Relaxed structures from a DFT study of these cases:
- a Ga vacancy with added H near the interface of amorphous Al2O3 on amorphous InGa3Zn2O8
- a Ga vacancy near the interface of amorphous Al2O3 on amorphous InGa3Zn2O8

They can include metastable forms and reference structures, such as a clean host or a free molecule. Learned potentials proposed many of the starting structures, and made any amorphous part.

A periodic cell (Al52Ga29In10O158Zn20, charge -1), relaxed in r2SCAN:
269
Lattice="11 0 0 0 11 0 0 0 25.3497" pbc="T T T"
Ga 8.348 3.889 0.239
O 7.855 9.339 0.239
O 0.276 9.878 0.289
In 2.499 3.873 0.437
Zn 7.551 0.293 0.695
Zn 3.593 0.652 0.673
O 5.614 7.177 0.781
Ga 9.578 9.05 0.941
Ga 5.528 5.206 0.959
Ga 3.414 7.316 1.007
O 5.773 3.156 1.207
O 3.672 5.447 1.152
O 8.934 5.445 1.175
O 1.496 7.697 1.197
In 10.97 6.155 1.251
O 8.957 2.804 1.624
O 2.985 2.263 1.68
Zn 10.905 2.841 1.706
O 3.292 10.082 1.731
O 0.353 0.96 1.759
Zn 1.443 9.675 1.902
O 8.989 10.516 2.139
O 6.274 0.306 2.17
O 0.779 4.435 2.335
O 9.877 7.76 2.351
Ga 6.039 2.05 2.611
O 6.01 5.462 2.795
Zn 8.312 6.361 2.808
O 3.918 7.798 2.78
O 7.269 7.96 3.125
Ga 10.301 0.329 3.159
Zn 8.669 3.631 3.304
Ga 5.621 7.25 3.28
Ga 2.832 1.976 3.464
Ga 3.857 9.824 3.454
In 7.302 9.98 3.473
O 0.395 9.791 3.617
O 4.662 2.49 3.873
Zn 4.812 4.528 3.936
O 1 6.689 3.882
O 7.281 2.367 3.951
Ga 10.743 8.021 3.978
O 2.863 0.305 4.133
Ga 1.3 4.782 4.085
O 10.019 1.812 4.263
O 8.728 5.189 4.338
Zn 2.846 7.093 4.372
O 5.434 9.751 4.395
O 1.759 2.914 4.575
O 3.137 5.159 4.683
O 8.691 10.618 4.938
O 5.153 7.183 5.127
O 2.989 8.883 5.062
Zn 1.625 10.292 5.15
Ga 8.344 1.464 5.226
Ga 5.53 2.394 5.567
O 5.958 4.201 5.628
O 10.084 7.931 5.663
Zn 10.761 2.86 5.815
O 0.569 4.672 5.842
Ga 4.675 8.819 5.979
O 6.701 1.101 6.156
In 7.878 4.941 6.284
Zn 4.883 5.821 6.402
O 8.812 2.813 6.493
In 2.471 3.826 6.57
O 4.079 2.381 6.734
Zn 10.831 6.284 6.676
In 9.175 9.492 6.707
O 0.643 10.21 6.75
O 4.62 10.405 7.013
O 7.145 9.085 7.234
O 0.974 2.362 7.362
Ga 6.402 10.749 7.439
O 1.431 7.02 7.525
O 9.286 5.662 7.56
O 6.407 5.987 7.608
O 3.72 5.054 7.735
Zn 1.577 0.543 7.772
O 4.299 8.012 7.79
Ga 0.939 8.7 7.868
O 8.872 0.181 8.046
Ga 4.506 1.871 8.444
In 8.077 2.155 8.466
O 10.175 8.825 8.538
O 6.178 1.113 8.735
Zn 3.03 6.673 8.74
Ga 3.953 9.73 8.688
In 6.271 7.748 8.83
O 3.215 0.673 8.891
Ga 5.524 4.785 8.93
O 7.202 3.958 9.034
O 2.127 9.445 9.029
Ga 0.385 2.645 9.142
Zn 8.916 5.063 9.357
O 9.678 3.117 9.525
O 0.313 0.774 9.638
O 1.648 3.834 9.645
O 4.567 3.239 9.657
O 5.567 9.665 9.67
Ga 9.663 10.819 9.738
O 5.001 6.26 9.929
O 7.911 7.231 10.034
Ga 9.657 7.8 10
Zn 2.02 0.01 10.398
O 10.32 6.153 10.367
O 8.283 0.883 10.549
Zn 6.337 0.238 10.645
O 2.161 7.017 10.632
Ga 3.08 3.245 10.752
O 9.987 9.418 11.016
In 1.043 5.296 11.233
O 2.442 1.657 11.482
O 3.1 9.749 11.488
In 9.203 2.512 11.634
O 3.08 4.654 11.849
Zn 4.449 6.027 11.773
Zn 7.852 6.312 11.814
Ga 1.998 8.386 11.767
O 0.106 3.442 11.996
O 5.321 1.164 12.054
O 8.43 4.481 12.055
Zn 3.722 0.242 12.609
O 10.298 1.055 12.842
Ga 1.081 1.593 12.796
O 6.124 6.624 12.752
O 8.457 7.963 12.897
Ga 9.858 9.167 12.883
O 0.67 8.342 13.077
Ga 6.097 2.177 13.366
O 0.627 5.654 13.372
O 1.98 0.1 13.52
O 7.986 2.166 13.506
O 3.625 6.907 13.468
O 6.163 4.005 13.566
Ga 6.728 8.254 13.594
Al 0.127 4.032 13.709
Al 8.031 4.114 13.747
O 6.424 10.036 13.727
O 1.28 2.792 14.133
O 4.002 5.755 14.416
Al 0.696 7.061 14.38
Al 5.905 5.595 14.494
O 9.732 10.083 14.459
Ga 9.444 1.003 14.603
O 9.614 3.891 14.57
O 7.726 5.671 14.678
O 5.464 1.529 15.026
O 5.728 7.518 15.113
Al 3.765 7.568 15.168
O 3.371 9.349 15.162
Al 2.013 10.527 15.155
Al 6.406 10.951 15.22
O 10.309 7.345 15.406
O 2.065 6.836 15.456
O 3.177 3.534 15.656
O 7.997 0.483 15.831
Al 1.523 2.553 15.882
Al 2.392 5.104 15.876
Al 8.685 6.605 15.882
O 10.523 1.873 15.987
O 8.236 8.39 15.998
Al 9.955 9.064 15.973
O 2.357 0.989 16.068
Al 4.749 2.907 16.095
O 0.76 4.287 16.124
O 0.704 9.711 16.056
O 5.781 4.378 16.16
Al 9.869 3.598 16.398
O 5.749 9.853 16.439
Al 6.587 8.207 16.682
Al 4.106 9.483 16.814
O 8.044 2.978 16.901
O 9.103 5.2 16.917
O 4.069 7.726 17.034
O 7.036 6.487 17.144
Al 7.274 4.617 17.18
Al 7.994 1.307 17.418
O 4.438 2.083 17.624
O 2.642 5.343 17.621
O 2.938 10.278 17.726
O 1.604 2.552 17.833
Al 1.182 9.676 17.785
Al 2.811 1.129 17.909
O 10.22 9.147 18.078
O 10.353 3.474 18.239
Al 2.889 6.998 18.159
O 6.592 0.657 18.297
Al 1.217 4.359 18.284
O 1.457 8.014 18.253
O 6.869 8.606 18.419
O 9.366 0.856 18.47
Al 10.963 1.813 18.535
O 0.887 0.207 18.627
O 0.181 5.765 18.613
Al 9.495 5.072 18.911
Al 7.343 6.912 18.9
O 7.533 4.822 18.998
Al 10.81 7.47 18.954
O 9.074 6.913 19.114
Al 5.249 1.638 19.172
Al 6.45 10.122 19.347
Al 9.509 10.289 19.326
O 3.523 1.022 19.637
O 4.801 9.402 19.663
O 3.523 6.837 19.777
O 6.057 2.963 20.13
O 1.933 4.263 20.051
O 6.043 6.503 20.064
O 8.016 10.068 20.218
O 0.513 1.907 20.269
Al 1.013 0.166 20.494
Al 6.262 4.754 20.463
O 5.808 0.516 20.61
Al 4.972 7.867 20.638
O 2.192 9.801 20.611
O 9.822 4.735 20.656
O 0.258 7.554 20.675
Al 3.867 10.556 20.653
Al 2.998 5.505 20.796
O 10.472 10.336 20.788
Al 1.359 3.057 21.228
O 4.434 4.634 21.383
Al 6.642 1.873 21.471
Al 0.089 5.864 21.489
Al 1.805 8.172 21.531
O 6.291 8.591 21.67
O 1.847 6.252 21.906
O 3.653 8.186 21.9
Al 7.672 9.565 21.886
O 8.325 2.349 21.99
O 7.262 4.898 22.015
Al 8.96 4.232 22.146
O 2.741 2.464 22.248
O 1.058 0.405 22.297
O 0.434 3.967 22.389
O 3.994 10.955 22.475
Al 10.682 10.169 22.602
Al 4.191 3.416 22.652
O 9.157 9.048 22.728
O 5.69 2.483 22.844
O 9.85 6.05 22.754
O 7.179 0.08 22.869
Al 2.544 0.834 23.04
O 0.886 8.829 23.046
Al 6.637 5.753 23.444
Al 8.499 1.334 23.461
O 5.064 6.38 23.495
Al 4.275 7.902 23.492
Al 5.448 10.786 23.523
Al 9.301 7.469 23.558
O 10.001 0.459 23.899
O 9.301 3.8 23.96
Al 0.07 3.96 24.074
O 7.637 7.093 24.06
O 5.428 9.137 24.184
O 4.08 3.481 24.424
O 2.943 8.004 24.648
O 2.145 0.554 24.701
Al 5.742 2.591 24.761
O 6.676 4.562 24.832
Al 1.115 8.375 24.785
O 5.161 0.858 24.894
O 7.573 1.905 24.872
O 0.963 5.153 25.002
O 10.324 7.686 25
O 0.533 2.586 25.094
Al 6.631 8.175 25.083
Al 0.432 0.737 25.235

A periodic cell (Al52Ga29In10O158Zn20, charge -1), relaxed in r2SCAN:
269
Lattice="11 0 0 0 11 0 0 0 25.3497" pbc="T T T"
Ga 8.374 3.886 0.235
O 7.854 9.362 0.265
O 0.304 9.896 0.284
In 2.536 3.89 0.435
Zn 7.55 0.343 0.704
Zn 3.626 0.629 0.692
O 5.617 7.18 0.762
Ga 9.6 9.081 0.92
Ga 5.546 5.226 1.03
Ga 3.453 7.337 1.054
O 5.796 3.19 1.232
O 8.948 5.447 1.168
O 3.686 5.458 1.17
In 10.978 6.176 1.22
O 1.516 7.708 1.205
O 9.014 2.801 1.61
O 3.018 2.263 1.671
Zn 10.959 2.864 1.68
O 3.338 10.017 1.715
O 0.382 0.979 1.772
Zn 1.469 9.684 1.901
O 9.015 10.549 2.127
O 6.282 0.37 2.188
O 0.793 4.473 2.318
O 9.87 7.778 2.31
Ga 6.035 2.112 2.669
Zn 8.295 6.334 2.792
O 5.97 5.488 2.885
O 3.921 7.748 2.87
Ga 10.311 0.37 3.175
O 7.278 7.913 3.195
Zn 8.769 3.577 3.323
In 7.308 9.961 3.384
Ga 2.844 2.002 3.459
Ga 5.616 7.263 3.491
Ga 3.875 9.762 3.463
O 0.406 9.813 3.596
O 4.65 2.551 3.923
O 0.966 6.717 3.943
Ga 10.719 8.063 3.933
O 7.294 2.445 3.972
O 2.944 0.311 4.079
Zn 4.772 4.595 4.07
Ga 1.258 4.784 4.083
O 9.973 1.813 4.328
O 8.722 5.167 4.331
O 5.481 9.617 4.345
Zn 2.79 7.128 4.539
O 1.73 2.913 4.551
O 3.065 5.181 4.804
O 8.6 10.621 4.911
O 3.062 8.922 5.129
Zn 1.697 10.333 5.106
Ga 8.239 1.448 5.25
O 5.14 7.103 5.323
O 9.899 7.936 5.551
Ga 5.407 2.395 5.667
O 5.866 4.215 5.77
O 0.435 4.642 5.787
Zn 10.706 2.808 5.954
O 6.587 1.087 6.142
Ga 4.841 8.856 6.054
In 7.831 4.894 6.228
Zn 10.692 6.301 6.495
O 8.747 2.768 6.568
In 2.33 3.891 6.594
In 8.831 9.359 6.59
O 0.517 10.416 6.55
Zn 4.781 5.805 6.72
O 3.946 2.485 6.8
O 4.584 10.47 7.015
O 6.808 8.988 7.063
O 1.214 7.256 7.196
O 0.993 2.48 7.524
O 9.227 5.644 7.507
Ga 0.701 8.918 7.617
Ga 6.37 10.801 7.605
Zn 1.512 0.631 7.676
O 6.408 5.878 7.792
O 3.276 5.303 7.886
O 4.257 8.037 7.92
O 8.414 0.004 8.004
O 9.987 8.895 8.417
Ga 4.396 1.964 8.522
In 8.164 2.118 8.547
Zn 2.573 7.143 8.599
Ga 3.873 9.863 8.669
O 6.112 1.32 8.758
O 2.033 9.431 8.778
O 3.138 0.708 8.904
In 6.147 7.784 8.91
O 0.117 0.532 9.257
Ga 6.027 4.769 9.255
Zn 9.281 4.912 9.283
Ga 0.658 2.537 9.526
O 4.65 3.49 9.492
O 7.555 3.897 9.456
O 5.606 9.84 9.537
O 9.873 2.992 9.604
O 1.504 4.205 9.607
Ga 9.508 10.71 9.621
Ga 3.296 4.71 9.779
Ga 9.603 7.846 9.922
O 7.833 7.428 10.014
O 5.001 6.088 10.063
Zn 1.71 10.87 10.271
O 10.208 6.215 10.382
O 8.258 0.893 10.492
O 1.93 7.141 10.494
Zn 6.298 0.372 10.65
O 1.581 1.7 10.999
O 9.923 9.416 10.971
O 3.003 9.83 11.23
In 0.913 5.383 11.327
O 3.13 5.008 11.613
In 9.113 2.563 11.65
Zn 7.932 6.447 11.78
Ga 2.231 8.307 11.901
O 5.17 1.239 12.003
Zn 4.49 6.267 11.989
O 10.899 3.613 12.125
O 8.371 4.646 12.099
O 6.158 7.032 12.35
Zn 3.713 0.124 12.484
Ga 0.965 1.571 12.711
O 10.174 1.082 12.907
Ga 9.917 9.161 12.853
O 3.536 7.601 13.004
O 8.515 7.955 12.968
O 0.675 8.378 13.057
Ga 5.933 2.303 13.302
O 7.791 2.314 13.316
O 1.991 0.127 13.394
O 0.603 5.696 13.395
Ga 6.747 8.354 13.546
O 6.037 4.137 13.64
O 6.492 10.145 13.628
Al 7.944 4.164 13.755
Al 0.155 4.08 13.922
O 1.32 2.743 14.021
Al 0.686 7.118 14.379
O 9.76 10.037 14.474
O 9.527 3.842 14.595
Ga 9.564 0.927 14.688
O 7.648 5.674 14.736
Al 3.773 7.523 14.84
O 4.121 5.743 14.893
O 5.473 1.548 14.982
Al 5.837 5.454 14.958
O 5.787 7.581 14.993
O 3.386 9.37 15.046
Al 2.02 10.523 15.049
Al 6.447 0.005 15.145
O 2.097 6.904 15.344
O 10.306 7.319 15.436
O 3.213 3.449 15.646
O 8.034 0.545 15.79
Al 1.599 2.558 15.802
O 0.793 4.304 15.837
Al 2.623 5.151 15.756
Al 8.666 6.608 15.895
O 2.351 0.95 16.018
O 10.598 1.87 16.014
Al 9.973 9.026 15.993
O 0.738 9.699 16.01
Al 4.756 2.807 16.122
O 8.241 8.381 16.052
O 5.862 4.202 16.348
Al 9.878 3.59 16.396
O 5.785 9.898 16.356
Al 6.53 8.207 16.646
Al 4.13 9.476 16.657
O 9.119 5.204 16.934
O 8.143 2.954 16.985
O 4.192 7.761 16.992
O 6.988 6.448 17.136
Al 7.352 4.556 17.281
Al 8.036 1.281 17.43
O 2.654 5.362 17.544
O 4.444 1.986 17.628
Al 1.266 9.673 17.725
O 3.021 10.25 17.677
O 1.659 2.586 17.767
Al 2.811 1.081 17.887
Al 2.989 7.023 18.074
O 10.278 9.154 18.061
O 10.445 3.506 18.201
O 1.521 8.011 18.213
O 6.634 0.649 18.301
Al 1.309 4.372 18.295
O 9.434 0.834 18.445
O 6.872 8.608 18.39
Al 0.029 1.82 18.461
O 0.993 0.226 18.568
O 0.243 5.769 18.619
Al 9.556 5.092 18.904
Al 7.369 6.93 18.876
Al 10.874 7.484 18.914
O 7.601 4.829 19.05
O 9.116 6.932 19.063
Al 5.259 1.618 19.183
Al 6.48 10.114 19.328
Al 9.546 10.274 19.314
O 3.524 1.006 19.655
O 3.575 6.835 19.728
O 4.85 9.406 19.709
O 2.002 4.257 20.034
O 6.068 2.976 20.116
O 6.092 6.513 20.065
O 0.565 1.917 20.214
O 8.049 10.051 20.206
Al 1.073 0.181 20.455
Al 6.296 4.768 20.478
O 5.846 0.53 20.614
O 9.862 4.749 20.648
Al 5.005 7.86 20.637
O 2.224 9.793 20.603
O 0.284 7.569 20.652
Al 3.893 10.553 20.666
Al 3.045 5.522 20.764
O 10.527 10.348 20.758
Al 1.4 3.053 21.208
O 4.471 4.655 21.381
Al 6.665 1.898 21.463
Al 0.115 5.876 21.474
Al 1.838 8.187 21.519
O 6.333 8.582 21.685
O 1.874 6.264 21.862
O 3.682 8.172 21.897
Al 7.704 9.579 21.885
O 8.352 2.361 21.981
O 7.295 4.906 22.028
Al 8.992 4.242 22.141
O 2.778 2.478 22.244
O 1.1 0.43 22.267
O 0.471 3.968 22.369
O 4.024 10.959 22.483
Al 4.223 3.435 22.65
Al 10.728 10.192 22.579
O 9.882 6.068 22.74
O 9.198 9.067 22.713
O 5.72 2.499 22.843
O 7.212 0.085 22.877
Al 2.578 0.85 23.039
O 0.926 8.846 23.036
Al 8.527 1.348 23.456
Al 6.671 5.759 23.464
O 5.101 6.393 23.47
Al 9.33 7.486 23.544
Al 4.296 7.906 23.501
Al 5.479 10.804 23.532
O 10.037 0.476 23.882
O 9.337 3.812 23.952
Al 0.108 3.96 24.057
O 7.671 7.11 24.066
O 5.451 9.148 24.179
O 4.107 3.497 24.42
O 2.179 0.554 24.699
O 2.971 8.001 24.662
Al 5.764 2.624 24.774
Al 1.153 8.389 24.783
O 5.196 0.878 24.905
O 7.602 1.935 24.866
O 6.697 4.573 24.851
O 0.988 5.157 24.988
O 10.355 7.708 24.981
O 0.573 2.59 25.079
Al 6.647 8.184 25.087
Al 0.466 0.747 25.236

A periodic cell (Al52Ga29In10O158Zn20, charge +3), relaxed in r2SCAN:
269
Lattice="11 0 0 0 11 0 0 0 25.3497" pbc="T T T"
Ga 8.38 3.85 0.212
O 7.898 9.357 0.241
O 0.311 9.889 0.297
In 2.525 3.875 0.433
Zn 7.595 0.312 0.707
Zn 3.623 0.652 0.696
O 5.607 7.138 0.675
Ga 5.548 5.181 0.978
Ga 3.43 7.297 1.037
Ga 9.616 9.065 0.951
O 8.952 5.431 1.13
O 5.804 3.165 1.224
O 3.692 5.43 1.196
In 10.997 6.16 1.238
O 1.527 7.703 1.222
O 9.022 2.811 1.613
O 3.008 2.271 1.685
Zn 10.967 2.859 1.705
O 0.391 0.976 1.778
O 3.32 10.081 1.752
Zn 1.468 9.688 1.919
O 9.022 10.532 2.144
O 6.291 0.305 2.159
O 9.89 7.747 2.347
O 0.793 4.468 2.351
Ga 6.042 2.039 2.624
O 6.024 5.482 2.806
Zn 8.321 6.346 2.761
O 3.967 7.787 2.799
O 7.275 7.958 3.039
Ga 10.325 0.35 3.173
Zn 8.707 3.579 3.313
Ga 5.651 7.252 3.352
In 7.329 9.975 3.441
Ga 2.83 1.985 3.463
Ga 3.879 9.85 3.475
O 0.403 9.793 3.617
O 4.661 2.477 3.881
Zn 4.8 4.494 3.884
O 1.017 6.705 3.922
O 7.287 2.358 3.955
Ga 10.743 8.032 3.971
O 2.864 0.324 4.149
Ga 1.299 4.82 4.102
O 10.003 1.821 4.291
O 8.737 5.184 4.293
Zn 2.841 7.145 4.367
O 5.471 9.745 4.385
O 1.793 2.982 4.571
O 3.205 5.228 4.779
O 8.668 10.617 4.946
O 3.045 8.909 5.072
O 5.26 7.217 5.204
Zn 1.635 10.292 5.154
Ga 8.304 1.451 5.251
Ga 5.494 2.375 5.597
O 5.912 4.196 5.601
O 10.062 7.909 5.65
Zn 10.709 2.875 5.832
O 0.535 4.683 5.854
Ga 4.76 8.887 6.002
O 6.687 1.129 6.236
In 7.815 4.942 6.183
Zn 4.774 5.795 6.317
O 8.77 2.844 6.501
In 2.415 3.81 6.584
Zn 10.777 6.29 6.647
In 9.058 9.447 6.677
O 0.544 10.223 6.682
O 4.035 2.426 6.753
O 4.608 10.47 7.016
O 7.009 9.046 7.144
O 0.908 2.389 7.393
O 9.182 5.715 7.504
O 6.303 5.976 7.545
O 1.413 6.993 7.503
Ga 6.397 10.755 7.593
O 3.681 5.091 7.715
Zn 1.472 0.535 7.752
O 4.213 8.083 7.784
Ga 0.877 8.694 7.768
O 8.617 0.114 8.106
In 7.965 2.222 8.434
O 10.114 8.749 8.426
Ga 4.409 1.919 8.474
Ga 3.862 9.823 8.668
O 6.093 1.238 8.778
Zn 3.003 6.729 8.785
In 6.167 7.773 8.81
O 3.117 0.722 8.887
O 2.025 9.521 8.89
O 7.058 4.057 9.007
Ga 5.348 4.83 8.956
Ga 0.266 2.689 9.154
Zn 8.753 5.112 9.278
O 9.55 3.191 9.505
O 5.589 9.78 9.513
O 0.144 0.815 9.621
O 4.42 3.3 9.693
O 1.53 3.901 9.677
O 4.777 6.374 9.803
Ga 9.489 10.905 9.781
Ga 9.525 7.854 9.89
O 7.792 7.229 10.005
Zn 1.828 10.999 10.339
O 10.054 6.192 10.504
O 1.969 7.013 10.517
Zn 6.243 0.29 10.623
O 8.159 0.98 10.588
Ga 2.937 3.258 10.779
O 9.776 9.437 10.959
In 0.894 5.339 11.194
O 3.035 9.816 11.283
O 2.297 1.652 11.441
In 9.081 2.543 11.675
Zn 8.33 6.298 11.784
Ga 2.281 8.273 11.779
O 10.956 3.444 11.968
O 5.219 1.097 12.051
O 2.899 4.542 12.05
O 8.203 4.463 12.144
O 5.103 7.988 12.376
Zn 3.587 0.225 12.502
Ga 0.994 1.581 12.795
Ga 9.863 9.148 12.812
O 10.216 1.037 12.85
O 8.335 7.917 12.895
O 0.695 8.337 12.935
O 3.899 7.718 13.018
O 0.412 5.661 13.251
Ga 6.084 1.943 13.395
Zn 4.202 4.559 13.351
O 1.907 0.085 13.49
O 7.939 2.164 13.61
O 5.926 3.782 13.596
Ga 6.669 8.465 13.566
Al 0.004 4.032 13.675
Al 7.798 4.087 13.828
O 6.624 10.242 13.789
O 1.214 2.833 14.094
Al 0.688 7.063 14.205
O 9.716 9.993 14.426
Ga 9.45 0.946 14.62
O 9.51 3.998 14.607
O 7.523 5.649 14.741
O 4.277 5.731 14.969
Al 3.833 7.542 14.974
O 5.503 1.455 15.127
O 2.161 6.777 15.066
O 5.826 7.663 15.063
O 3.395 9.356 15.089
Al 2.008 10.506 15.119
O 10.368 7.296 15.312
Al 6.491 10.98 15.357
O 3.236 3.458 15.541
Al 5.933 5.793 15.61
Al 8.807 6.502 15.719
Al 1.519 2.539 15.843
Al 2.577 5.119 15.807
O 8.111 0.402 15.938
O 10.55 1.888 15.936
Al 10 9.002 15.939
O 0.716 9.673 16.047
O 2.335 0.958 16.052
Al 4.759 2.782 16.142
O 0.836 4.306 16.138
O 8.327 8.23 16.088
Al 9.89 3.579 16.395
O 5.876 4.155 16.458
O 5.793 9.845 16.496
Al 6.671 8.264 16.726
Al 4.119 9.454 16.72
O 9.041 5.207 16.932
O 4.07 7.706 16.926
O 8.171 2.89 16.979
O 6.731 6.422 17.163
Al 7.383 4.419 17.37
Al 8.084 1.24 17.507
O 2.691 5.376 17.555
O 4.402 1.993 17.654
O 2.984 10.227 17.699
O 1.63 2.546 17.81
Al 1.215 9.658 17.778
Al 2.782 1.069 17.926
Al 2.956 7.017 18.124
O 10.277 9.129 18.12
O 10.392 3.488 18.236
Al 1.261 4.365 18.177
O 1.494 7.987 18.236
O 6.634 0.641 18.328
O 9.455 0.832 18.539
O 6.942 8.577 18.458
O 0.984 0.215 18.62
Al 0.023 1.825 18.57
O 0.216 5.762 18.609
Al 7.338 6.86 18.918
Al 10.838 7.471 18.932
Al 9.556 5.061 18.964
O 7.594 4.818 19.084
O 9.092 6.888 19.1
Al 5.236 1.605 19.195
Al 6.491 10.11 19.373
Al 9.56 10.255 19.369
O 3.51 0.98 19.674
O 3.592 6.831 19.742
O 4.854 9.368 19.703
O 1.978 4.267 19.998
O 6.062 2.942 20.135
O 6.077 6.48 20.114
O 0.561 1.898 20.291
O 8.055 10.063 20.254
Al 1.087 0.154 20.5
Al 6.253 4.726 20.525
O 5.813 0.487 20.621
O 2.244 9.759 20.621
O 9.857 4.71 20.694
Al 3.043 5.493 20.733
O 0.277 7.501 20.679
Al 4.99 7.829 20.653
Al 3.915 10.541 20.687
O 10.553 10.288 20.798
Al 1.435 3.061 21.208
O 4.457 4.636 21.392
Al 6.659 1.839 21.484
Al 0.126 5.791 21.555
Al 1.845 8.193 21.558
O 6.337 8.591 21.671
O 1.892 6.29 21.827
O 3.698 8.153 21.922
Al 7.723 9.585 21.931
O 8.344 2.339 21.968
O 7.278 4.88 22.039
Al 8.94 4.171 22.143
O 2.79 2.453 22.244
O 1.119 0.382 22.299
O 0.567 4.029 22.38
O 4.028 10.931 22.502
Al 10.733 10.176 22.627
Al 4.222 3.409 22.668
O 9.204 9.054 22.748
O 5.715 2.472 22.85
O 9.893 6.04 22.793
O 7.209 0.102 22.873
Al 2.589 0.833 23.059
O 0.923 8.812 23.056
O 5.107 6.39 23.44
Al 8.552 1.365 23.47
Al 6.691 5.751 23.47
Al 4.308 7.919 23.533
Al 5.484 10.813 23.548
Al 9.348 7.473 23.576
O 10.048 0.475 23.895
O 9.352 3.74 23.921
Al 0.12 3.967 24.058
O 7.676 7.104 24.06
O 5.494 9.14 24.159
O 4.119 3.505 24.431
O 2.184 0.556 24.717
O 2.976 7.998 24.671
Al 5.769 2.604 24.775
O 6.705 4.553 24.832
Al 1.151 8.382 24.81
O 5.19 0.873 24.916
O 7.609 1.926 24.879
O 0.997 5.166 24.994
O 10.363 7.694 25.017
O 0.585 2.599 25.089
Al 6.686 8.19 25.093
Al 0.473 0.749 25.251
